MnV2Mo (Immm)

MnV2Mo was derived from TiV2Mo (Immm; itself a constructed crystal) by replacing Ti by Mn.

We optimised the atoms and lattice with plane-wave r2SCAN in VASP, keeping the symmetry. We then ran RPA@r2SCAN (VASP) on the result. For comparison we relaxed it with PBEsol (VASP) and the machine-learned potential PET-OMat-S.

Computing times, on virtual CPUs of a shared Intel Xeon server
Method | k-points | One run
r2SCAN (VASP) | 12×12×12 | not given
r2SCAN (GPAW) | 12×12×12 | 9.4 min on 8 CPUs
PBEsol (VASP) | 12×12×12 | not given
mBEEF (VASP) | 12×12×12 | not given
RPA@r2SCAN (VASP) | n/a | not given
PET-OMat-S | n/a | under 1 s on 1 CPU
One run is the wall time to compute the 4-atom cell from scratch, at fixed geometry with those k-points, plus any analysis of its bands, orbitals and charges, which differs between methods. The RPA's time for a cell covers about twenty starts of its program, on the primitive cell and several k-meshes, which count as one run.

The properties listed below are for a state with no moment on Mn. The formation energy's elemental references include antiferromagnetic fcc Mn. The RPA's numerical error is about 5 meV per atom in a crystal with a clear gap and 15 in one without, or at times three times that, so it doesn't resolve smaller differences. Its formation energies count from magnetic elements whose own energies can be 0.1 to 0.2 eV per atom off. The density of states is a broadened average over interpolated bands, and can be 20% or more from the value at the Fermi level itself.

{"space_group": "Immm (No. 71)", "abc_angstrom": [2.968, 4.255, 8.29], "angles": [90, 90, 90], "sites": [["Mn", "2a", 0, 0, 0], ["V", "4j", 0.5, 0, 0.2448], ["Mo", "2c", 0, 0, 0.5]]}

At 0 K, PET-OMat-S finds no imaginary vibration in a supercell of 64 atoms.

Property | Method and value
Formation energy (eV/atom) | r2SCAN gives −0.032, PBEsol gives −0.133, RPA@r2SCAN gives −0.108, PET-OMat-S gives −0.120
Volume per atom (Å³) | r2SCAN gives 13.09, PBEsol gives 12.80, PET-OMat-S gives 13.25
Bulk modulus (GPa) | PET-OMat-S gives 215
Density of states within 0.4 eV of E_F (states/eV per atom) | r2SCAN gives 0.67, PBEsol gives 0.72

It has no band gap in r2SCAN, and the states at the Fermi level are mainly V d and Mn d.